Relaxed structures from a DFT study of Sc in place of Ga paired with O in place of N at the 180° domain wall on (21-30) in wurtzite GaN

They can include metastable forms and reference structures, such as a clean host or a free molecule. Learned potentials proposed many of the starting structures, and made any amorphous part.

The defect with the wall at one place (Ga107N107OSc, charge +1), relaxed in r2SCAN+rVV10:
216
Lattice="10.3488 0 0 0 8.4054 0 -0.0001 2.9988 28.1843" pbc="T T T"
N 2.776 0.243 0.395
N 7.949 0.245 0.397
Ga 4.751 0.261 0.408
Ga 9.924 0.262 0.413
N 5.362 2.031 0.747
N 0.189 2.031 0.75
Ga 2.164 2.012 0.754
Ga 7.337 2.013 0.754
N 2.77 5.657 1.446
N 7.944 5.658 1.448
Ga 4.75 5.662 1.461
Ga 9.923 5.662 1.466
Ga 2.141 7.442 1.755
Ga 7.315 7.443 1.756
N 0.203 7.451 1.766
N 5.377 7.452 1.764
Ga 4.728 2.649 2.456
Ga 9.902 2.65 2.458
N 2.786 2.65 2.46
N 7.96 2.651 2.46
N 0.2 4.441 2.809
Ga 2.142 4.446 2.798
N 5.374 4.441 2.806
Ga 7.316 4.447 2.799
N 2.781 8.051 3.492
Ga 4.727 8.055 3.5
N 7.956 8.052 3.493
Ga 9.902 8.055 3.502
N 0.195 1.447 3.844
Ga 2.142 1.443 3.843
N 5.369 1.447 3.842
Ga 7.317 1.443 3.843
N 2.782 5.046 4.534
Ga 4.728 5.046 4.538
N 7.956 5.046 4.534
Ga 9.903 5.046 4.54
N 0.195 6.847 4.878
Ga 2.144 6.847 4.874
N 5.369 6.847 4.877
Ga 7.318 6.848 4.875
N 2.781 2.046 5.576
Ga 4.731 2.045 5.575
N 7.956 2.046 5.576
Ga 9.905 2.045 5.575
N 0.194 3.846 5.92
Ga 2.14 3.846 5.911
N 5.368 3.846 5.92
Ga 7.314 3.846 5.911
N 2.78 7.445 6.611
Ga 4.728 7.449 6.606
N 7.955 7.445 6.611
Ga 9.903 7.449 6.606
Ga 2.139 0.837 6.949
Ga 7.313 0.837 6.949
N 0.192 0.841 6.96
N 5.367 0.841 6.961
N 2.785 4.451 7.647
N 7.959 4.451 7.647
Ga 4.727 4.446 7.651
Ga 9.901 4.446 7.65
N 0.196 6.241 7.993
Ga 2.138 6.243 7.994
N 5.371 6.242 7.994
Ga 7.312 6.243 7.993
N 2.788 1.441 8.689
Ga 4.726 1.45 8.694
N 7.961 1.442 8.689
Ga 9.9 1.45 8.692
N 0.181 3.235 9.004
Ga 2.16 3.23 8.989
N 5.353 3.235 9.007
Ga 7.332 3.231 8.988
N 2.771 6.86 9.707
Ga 4.746 6.88 9.697
N 7.945 6.862 9.705
Ga 9.92 6.88 9.694
Ga 2.16 8.631 10.04
Ga 7.332 8.632 10.039
N 0.185 8.647 10.054
N 5.358 8.648 10.057
N 2.223 3.842 10.841
N 7.397 3.844 10.838
Ga 0.248 3.86 10.831
Ga 5.422 3.86 10.837
Ga 2.837 5.611 11.184
N 4.812 5.63 11.191
Ga 8.009 5.612 11.181
N 9.985 5.628 11.189
Ga 0.25 9.258 11.884
N 2.229 9.255 11.89
Ga 5.425 9.26 11.89
N 7.404 9.255 11.888
Ga 2.861 2.634 12.183
N 4.798 2.645 12.208
Ga 8.031 2.635 12.179
N 9.971 2.642 12.199
Ga 0.277 6.247 12.881
N 2.217 6.249 12.906
Ga 5.449 6.249 12.886
N 7.391 6.249 12.903
Ga 2.864 8.044 13.228
Ga 8.034 8.044 13.226
N 9.977 8.039 13.246
N 4.805 8.041 13.253
N 2.224 3.244 13.939
N 7.397 3.245 13.931
Ga 0.28 3.251 13.906
Ga 5.45 3.251 13.928
Ga 2.866 5.043 14.277
N 4.812 5.048 14.288
Ga 8.034 5.041 14.272
N 9.985 5.041 14.283
Ga 0.286 8.641 14.954
N 2.228 8.645 14.981
Ga 5.452 8.646 14.973
N 7.401 8.645 14.978
Ga 2.87 2.04 15.307
N 4.815 2.044 15.323
Ga 8.031 2.042 15.294
N 9.984 2.037 15.301
Ga 0.283 5.637 15.995
N 2.227 5.646 16.024
Ga 5.452 5.643 16.01
N 7.404 5.642 16.017
Ga 8.032 7.441 16.344
N 9.985 7.439 16.347
Ga 2.874 7.447 16.353
N 4.818 7.446 16.368
Ga 0.307 2.699 16.95
Ga 5.449 2.654 17.042
N 7.413 2.653 17.042
N 2.226 2.639 17.066
N 4.818 4.447 17.409
N 9.995 4.44 17.422
Ga 2.872 4.455 17.41
Ga 8.038 4.457 17.405
Ga 0.312 7.959 18.046
Ga 5.451 8.034 18.097
N 7.413 8.036 18.091
N 2.23 8.062 18.1
O 9.944 9.807 18.293
Ga 7.923 9.841 18.411
Ga 2.905 9.855 18.45
N 4.853 9.851 18.445
N 2.238 5.055 19.145
Ga 5.456 5.051 19.142
N 7.406 5.057 19.134
Ga 0.293 5.081 19.152
Ga 2.876 6.855 19.504
N 4.82 6.852 19.491
Ga 8.041 6.853 19.5
N 9.996 6.895 19.488
Sc 0.224 10.443 20.165
N 7.472 10.448 20.176
N 2.283 10.45 20.18
Ga 5.471 10.453 20.197
N 4.843 3.849 20.531
Ga 2.891 3.855 20.542
Ga 8.031 3.888 20.547
N 9.971 3.946 20.549
N 2.239 7.45 21.23
Ga 5.457 7.442 21.237
N 7.405 7.437 21.226
Ga 0.292 7.429 21.266
Ga 2.89 9.249 21.59
Ga 8.032 9.225 21.616
N 9.971 9.196 21.649
N 4.842 9.251 21.575
N 2.237 4.446 22.265
Ga 5.455 4.448 22.285
N 7.401 4.446 22.276
Ga 0.288 4.461 22.303
Ga 2.873 6.247 22.631
N 4.819 6.249 22.616
Ga 8.044 6.245 22.634
N 9.993 6.246 22.638
N 2.235 9.847 23.311
Ga 5.453 9.851 23.331
N 7.4 9.851 23.321
Ga 0.284 9.84 23.36
Ga 2.87 3.245 23.663
N 4.815 3.247 23.656
Ga 8.046 3.245 23.665
N 9.995 3.243 23.659
N 2.229 6.845 24.35
N 7.403 6.847 24.351
Ga 0.281 6.853 24.375
Ga 5.455 6.85 24.36
Ga 2.871 8.642 24.706
N 4.815 8.647 24.7
Ga 8.044 8.643 24.712
N 9.989 8.645 24.727
Ga 0.279 3.846 25.41
Ga 5.453 3.847 25.404
N 2.221 3.851 25.384
N 7.397 3.851 25.385
Ga 2.868 5.642 25.749
N 4.809 5.643 25.732
N 9.983 5.64 25.739
Ga 8.041 5.643 25.751
N 2.217 9.247 26.43
N 7.389 9.248 26.433
Ga 0.28 9.257 26.467
Ga 5.451 9.257 26.451
Ga 2.844 11.037 26.743
N 4.822 11.042 26.746
Ga 8.017 11.037 26.746
N 9.997 11.043 26.752
N 2.23 6.261 27.446
N 7.404 6.263 27.447
Ga 0.254 6.279 27.456
Ga 5.428 6.28 27.451
Ga 2.842 8.031 27.797
N 4.816 8.049 27.797
Ga 8.015 8.032 27.799
N 9.99 8.047 27.806

The defect with the wall at one place (Ga107N107OSc, charge +1), relaxed in r2SCAN+rVV10:
216
Lattice="10.3488 0 0 0 8.4054 0 -0.0001 2.9988 28.1843" pbc="T T T"
N 2.791 0.242 0.388
N 7.965 0.241 0.391
Ga 4.766 0.259 0.387
Ga 9.94 0.259 0.381
N 0.203 2.027 0.739
Ga 2.179 2.01 0.731
N 5.376 2.029 0.741
Ga 7.351 2.01 0.733
N 2.784 5.654 1.438
Ga 4.764 5.659 1.44
N 7.959 5.654 1.44
Ga 9.938 5.657 1.434
N 0.217 7.446 1.748
Ga 2.157 7.439 1.729
Ga 7.327 7.439 1.734
N 5.39 7.449 1.758
Ga 4.739 2.648 2.436
Ga 9.912 2.646 2.431
N 2.797 2.648 2.453
N 7.971 2.648 2.455
N 0.211 4.438 2.796
Ga 2.155 4.443 2.776
N 5.383 4.44 2.803
Ga 7.325 4.444 2.778
N 2.792 8.05 3.481
N 7.965 8.049 3.489
Ga 4.739 8.055 3.478
Ga 9.908 8.055 3.455
N 0.204 1.44 3.833
Ga 2.154 1.44 3.822
N 5.377 1.447 3.838
Ga 7.323 1.442 3.827
N 2.788 5.045 4.527
Ga 4.737 5.046 4.522
N 7.961 5.044 4.53
Ga 9.902 5.04 4.504
Ga 2.158 6.846 4.844
N 0.205 6.841 4.852
N 5.374 6.849 4.873
Ga 7.319 6.845 4.856
Ga 9.906 2.036 5.544
N 2.785 2.041 5.566
Ga 4.737 2.043 5.559
N 7.962 2.045 5.573
N 0.203 3.838 5.896
Ga 2.156 3.84 5.894
N 5.371 3.845 5.917
Ga 7.315 3.847 5.902
Ga 9.881 7.504 6.499
N 7.963 7.444 6.616
N 2.777 7.458 6.592
Ga 4.74 7.459 6.592
N 0.194 0.838 6.971
N 5.372 0.847 6.958
Ga 2.151 0.856 6.955
Ga 7.317 0.855 6.96
N 2.776 4.435 7.641
Ga 4.738 4.434 7.646
Ga 9.877 4.359 7.595
N 7.958 4.461 7.65
O 0.245 6.206 7.842
Ga 2.266 6.24 7.96
N 5.336 6.251 7.995
Ga 7.284 6.254 8
N 2.783 1.456 8.683
Ga 4.733 1.45 8.691
N 7.951 1.454 8.694
Ga 9.896 1.48 8.701
N 0.192 3.294 9.037
Ga 2.148 3.252 9.049
N 5.368 3.252 9.04
Ga 7.313 3.254 9.053
N 2.717 6.848 9.726
Sc 9.967 6.843 9.714
Ga 4.718 6.852 9.746
N 7.908 6.85 9.729
Ga 2.158 8.693 10.096
N 5.345 8.654 10.081
Ga 7.297 8.66 10.091
N 0.218 8.752 10.099
N 2.783 3.836 10.775
Ga 4.731 3.842 10.786
N 7.95 3.849 10.779
Ga 9.896 3.828 10.815
Ga 7.298 5.649 11.139
N 5.346 5.651 11.124
N 0.217 5.596 11.198
Ga 2.156 5.624 11.165
N 2.787 9.251 11.825
Ga 4.733 9.253 11.834
N 7.951 9.251 11.814
Ga 9.899 9.265 11.852
N 0.195 2.645 12.188
Ga 2.143 2.644 12.183
N 5.369 2.648 12.165
Ga 7.315 2.647 12.18
N 7.953 6.246 12.86
Ga 9.903 6.239 12.909
N 2.788 6.25 12.87
Ga 4.735 6.251 12.88
N 0.193 8.047 13.208
Ga 2.142 8.049 13.214
N 5.372 8.052 13.205
Ga 7.317 8.05 13.212
N 2.784 3.246 13.9
Ga 4.732 3.249 13.909
N 7.958 3.244 13.9
Ga 9.906 3.252 13.925
N 5.371 5.046 14.25
N 0.197 5.044 14.277
Ga 2.143 5.042 14.261
Ga 7.316 5.041 14.256
N 2.79 8.655 14.934
N 7.966 8.655 14.933
Ga 4.734 8.651 14.953
Ga 9.908 8.65 14.96
N 0.204 2.039 15.289
Ga 2.145 2.042 15.3
N 5.377 2.042 15.281
Ga 7.319 2.041 15.299
N 2.797 5.646 15.982
N 7.969 5.646 15.979
Ga 4.735 5.656 16
Ga 9.907 5.657 16.016
N 0.19 7.442 16.302
Ga 2.17 7.436 16.295
N 5.364 7.441 16.296
Ga 7.343 7.436 16.293
N 2.783 2.661 16.997
Ga 4.759 2.679 17
N 7.957 2.66 16.996
Ga 9.933 2.678 17.006
Ga 2.172 4.431 17.349
N 5.371 4.448 17.347
Ga 7.345 4.43 17.346
N 0.197 4.446 17.356
N 2.238 8.047 18.131
N 7.411 8.046 18.129
Ga 0.263 8.065 18.147
Ga 5.436 8.064 18.142
Ga 2.85 9.816 18.488
N 4.826 9.835 18.48
Ga 8.023 9.815 18.488
N 9.999 9.834 18.484
Ga 0.265 5.06 19.2
N 2.244 5.055 19.182
Ga 5.438 5.06 19.195
N 7.417 5.054 19.18
Ga 2.872 6.841 19.49
N 4.811 6.849 19.498
Ga 8.046 6.84 19.489
N 9.985 6.849 19.5
Ga 0.286 10.453 20.192
N 2.227 10.454 20.194
Ga 5.46 10.452 20.19
N 7.402 10.453 20.194
Ga 2.872 3.844 20.533
N 4.814 3.839 20.54
Ga 8.046 3.844 20.532
N 9.988 3.838 20.543
N 2.232 7.449 21.227
N 7.407 7.449 21.226
Ga 0.286 7.453 21.236
Ga 5.461 7.453 21.234
Ga 2.871 9.246 21.578
Ga 8.046 9.246 21.578
N 4.819 9.25 21.577
N 9.993 9.25 21.578
Ga 0.286 4.444 22.274
N 2.232 4.444 22.268
Ga 5.46 4.444 22.272
N 7.407 4.444 22.268
Ga 2.87 6.245 22.609
N 4.819 6.245 22.611
Ga 8.044 6.245 22.608
N 9.994 6.244 22.612
Ga 0.283 9.848 23.309
N 2.232 9.849 23.31
Ga 5.457 9.848 23.309
N 7.407 9.848 23.31
Ga 2.874 3.244 23.645
Ga 8.048 3.244 23.645
N 4.82 3.244 23.654
N 9.994 3.244 23.654
Ga 0.286 6.847 24.34
N 2.233 6.843 24.345
Ga 5.46 6.847 24.34
N 7.408 6.843 24.345
Ga 2.875 8.64 24.683
N 4.821 8.644 24.695
Ga 8.049 8.64 24.683
N 9.996 8.644 24.695
Ga 0.287 3.844 25.384
N 2.229 3.849 25.381
Ga 5.461 3.844 25.385
N 7.403 3.849 25.382
Ga 2.876 5.641 25.727
N 4.817 5.639 25.728
Ga 8.05 5.641 25.728
N 9.992 5.639 25.727
N 2.227 9.245 26.423
N 7.401 9.244 26.423
Ga 0.288 9.253 26.427
Ga 5.462 9.253 26.428
Ga 2.856 11.034 26.722
N 4.835 11.038 26.741
Ga 8.028 11.033 26.723
N 10.007 11.037 26.738
Ga 0.268 6.277 27.429
N 2.243 6.259 27.439
Ga 5.441 6.277 27.431
N 7.417 6.258 27.441
Ga 2.856 8.029 27.774
N 4.83 8.046 27.791
Ga 8.028 8.029 27.774
N 10.003 8.045 27.788

The defect with the wall at one place (Ga107N107OSc, charge +1), relaxed in r2SCAN+rVV10:
216
Lattice="10.3488 0 0 0 8.4054 0 -0.0001 2.9988 28.1843" pbc="T T T"
N 2.78 0.242 0.392
N 7.954 0.242 0.392
Ga 4.755 0.258 0.396
Ga 9.929 0.259 0.397
N 0.192 2.028 0.743
Ga 2.168 2.01 0.742
N 5.366 2.029 0.742
Ga 7.341 2.011 0.741
N 2.775 5.655 1.442
Ga 4.754 5.66 1.448
N 7.949 5.656 1.441
Ga 9.929 5.66 1.448
Ga 2.146 7.44 1.743
Ga 7.32 7.44 1.742
N 0.207 7.449 1.759
N 5.381 7.449 1.759
Ga 4.731 2.647 2.444
Ga 9.906 2.647 2.443
N 2.79 2.648 2.456
N 7.964 2.649 2.454
N 0.204 4.439 2.801
Ga 2.146 4.444 2.786
N 5.378 4.439 2.801
Ga 7.32 4.444 2.785
N 2.785 8.049 3.488
N 7.959 8.05 3.487
Ga 4.731 8.053 3.487
Ga 9.906 8.053 3.486
N 0.199 1.445 3.835
Ga 2.146 1.441 3.831
N 5.372 1.445 3.838
Ga 7.32 1.441 3.829
N 2.785 5.044 4.53
Ga 4.732 5.044 4.526
N 7.96 5.044 4.529
Ga 9.906 5.043 4.524
N 0.199 6.843 4.87
Ga 2.148 6.845 4.862
N 5.372 6.845 4.873
Ga 7.322 6.845 4.86
N 2.785 2.044 5.572
Ga 4.734 2.044 5.562
N 7.96 2.044 5.569
Ga 9.909 2.043 5.557
N 0.197 3.843 5.914
Ga 2.144 3.844 5.9
N 5.371 3.844 5.915
Ga 7.318 3.844 5.899
N 2.784 7.442 6.607
Ga 4.731 7.447 6.594
N 7.959 7.443 6.604
Ga 9.906 7.446 6.588
N 0.198 0.837 6.948
Ga 2.144 0.835 6.937
Ga 7.315 0.836 6.931
N 5.369 0.839 6.955
N 2.788 4.448 7.645
Ga 4.731 4.444 7.641
N 7.963 4.449 7.643
Ga 9.904 4.443 7.637
N 0.201 6.239 7.984
Ga 2.143 6.24 7.982
N 5.374 6.24 7.989
Ga 7.314 6.241 7.977
N 2.792 1.439 8.687
Ga 4.731 1.45 8.681
N 7.965 1.442 8.678
Ga 9.9 1.45 8.662
N 0.184 3.229 9.001
Ga 2.167 3.229 8.984
N 5.356 3.234 9.004
Ga 7.333 3.23 8.979
N 2.776 6.855 9.703
Ga 4.754 6.876 9.689
N 7.947 6.862 9.697
Ga 9.917 6.876 9.672
N 0.192 8.643 10.03
Ga 2.179 8.623 10.029
Ga 7.332 8.633 10.019
N 5.361 8.649 10.052
N 2.22 3.841 10.844
N 7.401 3.84 10.834
Ga 0.249 3.851 10.822
Ga 5.422 3.855 10.834
Ga 2.848 5.609 11.18
N 4.818 5.628 11.189
Ga 8 5.609 11.167
N 9.981 5.623 11.169
Ga 0.263 9.321 11.8
N 2.215 9.251 11.896
Ga 5.424 9.27 11.879
N 7.423 9.268 11.868
Ga 2.861 2.643 12.201
N 4.799 2.646 12.209
Ga 8.027 2.654 12.198
N 9.973 2.651 12.229
Ga 0.308 6.163 12.842
Ga 5.445 6.237 12.893
N 7.4 6.241 12.894
N 2.219 6.267 12.902
O 9.931 8.004 13.094
N 4.84 8.046 13.249
Ga 7.917 8.041 13.209
Ga 2.897 8.057 13.245
N 2.232 3.256 13.943
Ga 5.45 3.255 13.946
N 7.397 3.259 13.934
Ga 0.289 3.289 13.96
Ga 2.87 5.053 14.305
N 4.813 5.055 14.291
Ga 8.035 5.052 14.301
N 9.99 5.101 14.289
Sc 0.221 8.642 14.968
N 2.277 8.649 14.982
N 7.466 8.646 14.978
Ga 5.467 8.652 15
N 4.837 2.049 15.331
Ga 2.884 2.055 15.341
Ga 8.024 2.088 15.346
N 9.966 2.146 15.349
Ga 5.453 5.642 16.037
N 7.401 5.637 16.026
N 2.234 5.651 16.03
Ga 0.288 5.63 16.067
Ga 2.886 7.45 16.391
Ga 8.028 7.425 16.417
N 9.968 7.397 16.45
N 4.839 7.45 16.375
N 2.234 2.646 17.067
Ga 5.452 2.648 17.086
N 7.398 2.646 17.077
Ga 0.285 2.661 17.104
Ga 2.87 4.447 17.431
N 4.816 4.449 17.416
Ga 8.041 4.445 17.434
N 9.99 4.446 17.438
N 2.233 8.047 18.111
Ga 5.452 8.051 18.13
N 7.397 8.051 18.121
Ga 0.284 8.04 18.159
Ga 8.042 9.85 18.471
N 9.992 9.846 18.46
Ga 2.866 9.85 18.469
N 4.813 9.851 18.457
N 2.227 5.048 19.151
Ga 5.453 5.048 19.161
N 7.402 5.049 19.151
Ga 0.279 5.051 19.177
Ga 2.867 6.847 19.512
N 4.814 6.847 19.499
Ga 8.04 6.847 19.517
N 9.988 6.846 19.525
Ga 0.278 10.45 20.207
N 2.226 10.45 20.191
Ga 5.452 10.451 20.201
N 7.401 10.45 20.191
Ga 2.865 3.845 20.545
N 4.813 3.846 20.534
Ga 8.039 3.845 20.546
N 9.987 3.844 20.541
N 2.227 7.449 21.233
Ga 5.451 7.449 21.241
N 7.398 7.449 21.235
Ga 0.279 7.449 21.257
Ga 2.865 9.249 21.585
N 4.813 9.25 21.576
Ga 8.038 9.249 21.587
N 9.986 9.25 21.582
Ga 0.276 4.445 22.281
N 2.225 4.446 22.268
Ga 5.45 4.445 22.276
N 7.399 4.446 22.269
Ga 2.864 6.245 22.624
N 4.812 6.245 22.616
Ga 8.037 6.246 22.625
N 9.986 6.243 22.625
N 2.224 9.849 23.311
Ga 5.449 9.849 23.318
N 7.398 9.85 23.312
Ga 0.275 9.85 23.322
Ga 2.865 3.245 23.655
N 4.812 3.246 23.653
Ga 8.039 3.245 23.656
N 9.986 3.245 23.657
N 2.224 6.844 24.349
N 7.398 6.844 24.35
Ga 0.277 6.847 24.357
Ga 5.451 6.848 24.351
Ga 2.866 8.642 24.694
N 4.812 8.645 24.696
Ga 8.04 8.642 24.694
N 9.987 8.645 24.698
Ga 0.277 3.845 25.396
Ga 5.451 3.845 25.394
N 2.22 3.85 25.383
N 7.394 3.85 25.383
Ga 2.867 5.641 25.739
N 4.808 5.64 25.73
Ga 8.04 5.642 25.739
N 9.982 5.639 25.734
N 2.216 9.245 26.425
N 7.39 9.246 26.425
Ga 0.278 9.254 26.439
Ga 5.452 9.254 26.437
Ga 2.844 11.035 26.733
N 4.823 11.039 26.742
Ga 8.018 11.035 26.733
N 9.997 11.039 26.744
Ga 0.257 6.278 27.442
N 2.232 6.26 27.444
Ga 5.43 6.278 27.44
N 7.406 6.261 27.443
Ga 2.844 8.031 27.785
N 4.818 8.047 27.792
Ga 8.018 8.031 27.784
N 9.993 8.047 27.793

The defect with the wall at one place (Ga107N107OSc, charge +1), relaxed in r2SCAN+rVV10:
216
Lattice="10.3488 0 0 0 8.4054 0 -0.0001 2.9988 28.1843" pbc="T T T"
N 2.782 0.242 0.392
N 7.956 0.243 0.392
Ga 4.757 0.259 0.396
Ga 9.931 0.259 0.397
N 0.194 2.028 0.742
Ga 2.17 2.011 0.741
N 5.368 2.029 0.741
Ga 7.343 2.012 0.741
N 2.777 5.656 1.442
Ga 4.756 5.66 1.448
N 7.952 5.656 1.442
Ga 9.931 5.66 1.449
Ga 2.148 7.44 1.743
Ga 7.322 7.44 1.743
N 0.209 7.449 1.759
N 5.384 7.449 1.759
Ga 4.733 2.648 2.442
Ga 9.908 2.648 2.441
N 2.792 2.65 2.454
N 7.967 2.65 2.453
N 0.206 4.439 2.802
Ga 2.148 4.445 2.787
N 5.38 4.439 2.802
Ga 7.322 4.445 2.787
N 2.788 8.05 3.488
N 7.962 8.05 3.488
Ga 4.734 8.053 3.487
Ga 9.908 8.052 3.486
N 0.201 1.445 3.832
Ga 2.149 1.441 3.828
N 5.375 1.445 3.834
Ga 7.322 1.442 3.827
N 2.788 5.044 4.531
Ga 4.734 5.045 4.526
N 7.962 5.044 4.53
Ga 9.908 5.044 4.525
N 0.201 6.844 4.871
Ga 2.151 6.846 4.862
N 5.375 6.846 4.873
Ga 7.324 6.845 4.861
N 2.788 2.044 5.567
Ga 4.736 2.043 5.557
N 7.962 2.045 5.564
Ga 9.91 2.043 5.553
N 0.2 3.841 5.915
Ga 2.149 3.843 5.904
N 5.374 3.843 5.916
Ga 7.322 3.843 5.903
N 2.787 7.446 6.608
Ga 4.736 7.445 6.598
N 7.961 7.446 6.606
Ga 9.91 7.444 6.594
N 0.201 0.84 6.942
Ga 2.147 0.841 6.934
Ga 7.318 0.841 6.93
N 5.372 0.842 6.95
N 2.785 4.44 7.649
Ga 4.733 4.445 7.635
N 7.961 4.44 7.648
Ga 9.907 4.444 7.632
N 0.198 6.241 7.991
Ga 2.146 6.238 7.972
N 5.373 6.242 7.994
Ga 7.318 6.238 7.971
N 2.791 1.448 8.68
Ga 4.734 1.444 8.674
N 7.964 1.448 8.674
Ga 9.903 1.444 8.655
N 0.201 3.232 9.03
Ga 2.145 3.24 9.026
N 5.375 3.238 9.031
Ga 7.314 3.238 9.021
N 2.798 6.842 9.72
Ga 4.737 6.85 9.721
N 7.965 6.843 9.721
Ga 9.899 6.848 9.709
N 0.19 8.633 10.017
Ga 2.181 8.627 10.013
N 5.358 8.639 10.04
Ga 7.334 8.633 10.005
N 2.772 3.854 10.746
Ga 4.75 3.871 10.732
N 7.948 3.855 10.741
Ga 9.914 3.869 10.719
N 0.193 5.637 11.07
Ga 2.182 5.63 11.068
N 5.361 5.643 11.093
Ga 7.332 5.625 11.065
Ga 0.265 9.329 11.78
N 2.211 9.243 11.885
Ga 5.423 9.27 11.864
N 7.416 9.258 11.858
Ga 2.842 2.618 12.238
N 4.816 2.627 12.232
Ga 7.999 2.628 12.235
N 9.981 2.632 12.254
Ga 0.266 6.175 12.891
Ga 5.423 6.245 12.93
N 7.421 6.241 12.917
N 2.219 6.27 12.927
O 9.924 8.006 13.088
Ga 2.893 8.047 13.238
Ga 7.917 8.035 13.202
N 4.833 8.05 13.243
N 2.223 3.259 13.949
Ga 5.445 3.252 13.941
N 7.386 3.261 13.941
Ga 0.285 3.284 13.956
N 4.803 5.047 14.293
Ga 2.863 5.057 14.297
Ga 8.027 5.051 14.3
N 9.976 5.086 14.3
Sc 0.22 8.649 14.965
N 7.462 8.649 14.973
N 2.275 8.653 14.978
Ga 5.463 8.656 14.997
Ga 2.883 2.054 15.346
N 4.834 2.051 15.334
Ga 8.022 2.085 15.352
N 9.962 2.148 15.355
N 2.231 5.649 16.03
Ga 5.449 5.642 16.04
N 7.395 5.636 16.029
Ga 0.286 5.63 16.074
Ga 2.881 7.45 16.387
Ga 8.023 7.426 16.412
N 9.964 7.399 16.445
N 4.835 7.451 16.372
N 2.231 2.647 17.069
Ga 5.448 2.648 17.087
N 7.394 2.646 17.08
Ga 0.282 2.662 17.107
Ga 2.866 4.449 17.432
N 4.812 4.449 17.418
Ga 8.037 4.446 17.436
N 9.986 4.447 17.442
N 2.23 8.047 18.109
Ga 5.449 8.051 18.127
N 7.395 8.051 18.119
Ga 0.281 8.04 18.156
Ga 2.864 9.85 18.47
Ga 8.039 9.849 18.472
N 9.989 9.846 18.463
N 4.811 9.851 18.458
N 2.225 5.048 19.153
Ga 5.451 5.049 19.163
N 7.399 5.049 19.154
Ga 0.277 5.052 19.18
Ga 2.865 6.848 19.511
N 4.812 6.848 19.498
Ga 8.037 6.848 19.515
N 9.986 6.847 19.525
Ga 0.276 10.45 20.209
N 2.224 10.45 20.192
Ga 5.45 10.451 20.201
N 7.399 10.45 20.192
Ga 2.864 3.845 20.546
N 4.812 3.846 20.535
Ga 8.037 3.845 20.547
N 9.985 3.844 20.543
N 2.225 7.45 21.233
Ga 5.449 7.449 21.241
N 7.397 7.45 21.235
Ga 0.277 7.45 21.257
Ga 2.864 9.25 21.586
N 4.812 9.25 21.578
Ga 8.037 9.249 21.587
N 9.985 9.25 21.584
Ga 0.276 4.445 22.282
N 2.224 4.447 22.269
Ga 5.45 4.446 22.276
N 7.398 4.447 22.27
Ga 2.864 6.246 22.623
N 4.811 6.246 22.616
Ga 8.037 6.246 22.625
N 9.985 6.244 22.625
N 2.224 9.85 23.312
Ga 5.449 9.85 23.319
N 7.398 9.85 23.313
Ga 0.275 9.85 23.323
Ga 2.865 3.245 23.656
N 4.812 3.246 23.654
Ga 8.039 3.245 23.657
N 9.986 3.246 23.658
N 2.225 6.845 24.349
Ga 0.277 6.848 24.357
Ga 5.451 6.848 24.351
N 7.399 6.845 24.35
Ga 2.866 8.643 24.694
N 4.812 8.646 24.697
Ga 8.04 8.642 24.695
N 9.987 8.645 24.7
Ga 0.278 3.845 25.397
Ga 5.452 3.845 25.394
N 2.22 3.851 25.384
N 7.394 3.851 25.384
Ga 2.867 5.642 25.739
N 4.808 5.641 25.73
Ga 8.041 5.642 25.739
N 9.982 5.64 25.734
N 2.217 9.246 26.426
N 7.391 9.246 26.426
Ga 0.279 9.255 26.439
Ga 5.453 9.255 26.438
Ga 2.845 11.035 26.733
N 4.824 11.04 26.743
Ga 8.019 11.035 26.733
N 9.998 11.039 26.744
Ga 0.258 6.279 27.442
N 2.233 6.261 27.443
Ga 5.432 6.279 27.44
N 7.407 6.262 27.443
Ga 2.845 8.031 27.785
N 4.82 8.047 27.793
Ga 8.019 8.031 27.785
N 9.994 8.047 27.794
